Relaxed structures: P63/mmc Re(0001) on Pa-3 SrN2O6(111)

16 cells of Re(0001) on 1 of SrN2O6(111), with [1-210] along [10-1]; the film is strained by −1.2% and −1.2% in the plane and +0.8% along its normal. The learned potential PET-MAD placed the film on the substrate, for up to three pairs of terminations. DFT then relaxed up to 6 Å on each side of the interface, with the rest of the substrate held and the rest of the film rigid, and the same atoms of each slab alone.

The slab of Pa-3 SrN2O6(111) alone (40 N, 120 O and 20 Sr atoms), relaxed in r2SCAN+rVV10:
180
Lattice="10.8668 0 0 -5.4334 9.411 0 0 0 35.84" pbc="T T F"
O 3.215 0.15 6.947
O 9.084 2.728 6.947
O -0.435 4.435 6.91
O 1.803 6.835 6.911
O -1.39 7.548 6.918
O 3.958 6.554 6.96
N -1.194 3.676 7.51
N 2.841 6.573 7.517
N -1.676 8.588 7.511
N 10.862 0.001 8.749
O 0.133 1.245 8.742
O 5.485 1.887 8.732
N 5.423 3.137 8.724
O 4.313 3.709 8.71
O 6.475 3.813 8.748
O -1.384 3.849 8.759
Sr 0.001 6.27 8.833
O 2.78 6.302 8.763
O -4.432 8.673 8.767
O -1.418 8.677 8.757
O 4.282 8.912 8.76
Sr 2.748 1.503 9.078
Sr 8.182 1.635 9.086
Sr 5.358 6.277 9.087
O 1.436 3.828 9.287
O -2.846 6.251 9.288
O 1.385 8.742 9.285
N 1.74 4.094 10.469
N -2.757 5.862 10.47
N 1.01 8.867 10.469
O 1.282 5.104 11.033
O -1.647 5.758 11.024
O 0.363 7.965 11.034
O 6.731 0.505 11.102
O 2.517 3.327 11.102
O 7.064 5.58 11.113
O 3.798 0.615 11.334
O 8.439 2.986 11.339
O 4.064 5.812 11.341
O 1.636 0.548 11.364
O 9.589 1.15 11.365
O 5.077 7.727 11.37
N 2.731 0.372 11.943
N 9.182 2.183 11.94
N 4.389 6.857 11.943
O -1.352 2.412 13.121
O 4.021 7.034 13.121
O -2.668 9.376 13.121
O 4.319 2.55 13.316
O 6.499 2.466 13.316
N 5.433 3.137 13.315
O 5.482 4.396 13.316
Sr 0 0 13.462
Sr 5.433 0 13.462
Sr -2.717 4.705 13.462
Sr 2.717 4.705 13.462
O -0.048 5.015 13.609
N 0 6.274 13.61
O -1.066 6.945 13.609
O 1.114 6.861 13.609
O 8.102 0.035 13.803
O 1.413 2.377 13.803
O 6.786 6.999 13.803
N 1.026 2.545 14.99
N -3.743 7.25 14.99
N 2.717 9.027 14.99
O 0.299 1.678 15.544
O -4.129 8.313 15.544
O 3.831 8.831 15.544
O 1.364 3.58 15.623
O -3.015 6.439 15.623
O 1.651 8.803 15.623
O -1.651 3.745 15.738
O 3.015 6.109 15.738
O -1.364 8.968 15.738
O 5.135 1.459 15.817
O 7.036 3.717 15.817
O 4.129 4.235 15.817
N 4.407 0.592 16.371
N 8.15 3.521 16.371
N 3.743 5.298 16.371
O 4.021 0.76 17.558
O 8.198 3.102 17.558
O 4.081 5.549 17.558
O 1.066 5.603 17.752
O -1.114 5.687 17.752
N 0 6.274 17.751
O 0.048 7.532 17.752
Sr 0 3.137 17.899
Sr 5.433 3.137 17.899
Sr -2.717 7.843 17.899
Sr 2.717 7.843 17.899
N 0 0 18.046
O 1.114 0.587 18.045
O 9.801 0.671 18.045
O 5.385 8.152 18.045
O 6.786 0.725 18.24
O 2.668 3.172 18.24
O 6.846 5.514 18.24
N 7.124 0.976 19.427
N 2.717 2.753 19.427
N 6.46 5.682 19.427
O 6.737 2.039 19.98
O 3.831 2.557 19.98
O 5.732 4.815 19.98
O 7.851 0.165 20.059
O 1.651 2.529 20.059
O 6.798 6.717 20.059
O -1.364 2.694 20.175
O 3.783 6.882 20.175
O -2.418 9.245 20.175
O -0.299 4.596 20.253
O 1.603 6.854 20.253
O -1.304 7.372 20.253
N -1.026 3.729 20.807
N 2.717 6.658 20.807
N -1.691 8.435 20.807
O -1.413 3.897 21.994
O 2.765 6.239 21.994
O -1.352 8.686 21.994
N 0 0 22.188
O 0.048 1.259 22.188
O -4.368 8.74 22.188
O 4.319 8.823 22.188
Sr 2.717 1.569 22.335
Sr 8.15 1.569 22.335
Sr 0 6.274 22.335
Sr 5.433 6.274 22.335
O 5.385 1.878 22.482
N 5.433 3.137 22.483
O 6.548 3.724 22.482
O 4.368 3.808 22.482
O 1.352 3.862 22.676
O -2.765 6.309 22.676
O 1.413 8.651 22.676
N 1.697 4.098 23.852
N -2.732 5.892 23.852
N 1.035 8.831 23.853
O 1.292 5.137 24.427
O -1.629 5.722 24.428
O 0.335 7.96 24.426
O 6.785 0.469 24.455
O 2.445 3.3 24.458
O 7.067 5.645 24.456
O 1.653 0.531 24.733
O 3.815 0.707 24.672
O 9.581 1.171 24.733
O 8.347 2.952 24.671
O 4.138 5.755 24.673
O 5.065 7.715 24.732
N 2.759 0.42 25.3
N 9.124 2.183 25.3
N 4.416 6.814 25.3
O 2.829 0.022 26.482
O 9.431 2.442 26.482
O 4.035 6.949 26.482
Sr 2.672 4.647 26.699
Sr -2.749 4.774 26.698
Sr 0.072 9.404 26.698
Sr 10.865 0.001 26.894
O 1.38 2.418 26.961
O 4.364 2.479 27.026
O 6.534 2.543 27.025
N 5.43 3.136 27.028
O 5.396 4.388 27.026
O -4.033 7.008 26.963
O 2.648 9.401 26.966
O -0.105 5.025 27.055
N -0.003 6.274 27.064
O 1.129 6.809 27.055
O -1.032 6.989 27.055
N 1.27 2.513 28.233
N -3.897 7.05 28.236
N 2.616 9.257 28.236
O 1.836 3.47 28.807
O -3.349 6.081 28.81
O 1.504 9.271 28.809
O 0.621 1.667 28.855
O -4.304 8.039 28.851
O 3.676 9.12 28.853

The strained slab of P63/mmc Re(0001) alone (96 Re atoms), relaxed in r2SCAN+rVV10:
96
Lattice="10.8668 0 0 -5.4334 9.411 0 0 0 25.6" pbc="T T F"
Re 0.529 0.625 7.308
Re 3.247 0.625 7.308
Re 5.963 0.625 7.308
Re 8.68 0.625 7.308
Re -0.828 2.979 7.308
Re 1.888 2.978 7.308
Re 4.605 2.979 7.308
Re 7.322 2.978 7.308
Re -2.187 5.331 7.308
Re 0.53 5.331 7.308
Re 3.246 5.331 7.308
Re 5.963 5.331 7.308
Re -3.545 7.684 7.308
Re -0.828 7.683 7.308
Re 1.888 7.684 7.308
Re 4.605 7.683 7.308
Re 0.532 2.192 9.414
Re 3.249 2.192 9.414
Re 5.966 2.192 9.414
Re 8.682 2.192 9.414
Re -0.826 4.545 9.414
Re 1.891 4.545 9.414
Re 4.608 4.545 9.414
Re 7.324 4.545 9.414
Re -2.184 6.897 9.414
Re 0.532 6.897 9.414
Re 3.249 6.897 9.414
Re 5.966 6.897 9.414
Re -3.543 9.25 9.414
Re -0.826 9.25 9.414
Re 1.891 9.25 9.414
Re 4.607 9.25 9.414
Re 0.535 0.622 11.74
Re 3.252 0.622 11.74
Re 5.969 0.622 11.74
Re 8.685 0.622 11.74
Re -0.823 2.974 11.74
Re 1.894 2.974 11.74
Re 4.611 2.974 11.74
Re 7.327 2.974 11.74
Re -2.181 5.327 11.74
Re 0.535 5.327 11.74
Re 3.252 5.327 11.74
Re 5.969 5.327 11.74
Re -3.54 7.68 11.74
Re -0.823 7.68 11.74
Re 1.894 7.68 11.739
Re 4.611 7.68 11.74
Re 0.547 2.183 13.918
Re 3.264 2.183 13.918
Re 5.981 2.183 13.918
Re 8.697 2.183 13.918
Re -0.811 4.536 13.918
Re 1.906 4.536 13.918
Re 4.622 4.536 13.918
Re 7.339 4.536 13.918
Re -2.169 6.889 13.918
Re 0.547 6.889 13.918
Re 3.264 6.889 13.918
Re 5.981 6.889 13.918
Re -3.528 9.242 13.918
Re -0.811 9.242 13.918
Re 1.906 9.242 13.918
Re 4.622 9.242 13.918
Re 0.547 0.615 16.188
Re 3.263 0.615 16.188
Re 5.98 0.615 16.188
Re 8.697 0.615 16.188
Re -0.812 2.968 16.188
Re 1.905 2.968 16.188
Re 4.622 2.968 16.188
Re 7.338 2.968 16.188
Re -2.17 5.321 16.188
Re 0.547 5.321 16.188
Re 3.263 5.321 16.188
Re 5.98 5.321 16.188
Re -3.528 7.673 16.188
Re -0.812 7.673 16.188
Re 1.905 7.673 16.188
Re 4.622 7.673 16.188
Re 0.547 2.184 18.337
Re 3.263 2.184 18.337
Re 5.98 2.184 18.337
Re 8.697 2.184 18.337
Re -0.812 4.536 18.337
Re 1.905 4.536 18.337
Re 4.622 4.536 18.337
Re 7.338 4.536 18.337
Re -2.17 6.889 18.337
Re 0.547 6.889 18.337
Re 3.263 6.889 18.337
Re 5.98 6.889 18.337
Re -3.529 9.242 18.337
Re -0.812 9.242 18.337
Re 1.905 9.242 18.337
Re 4.622 9.242 18.337
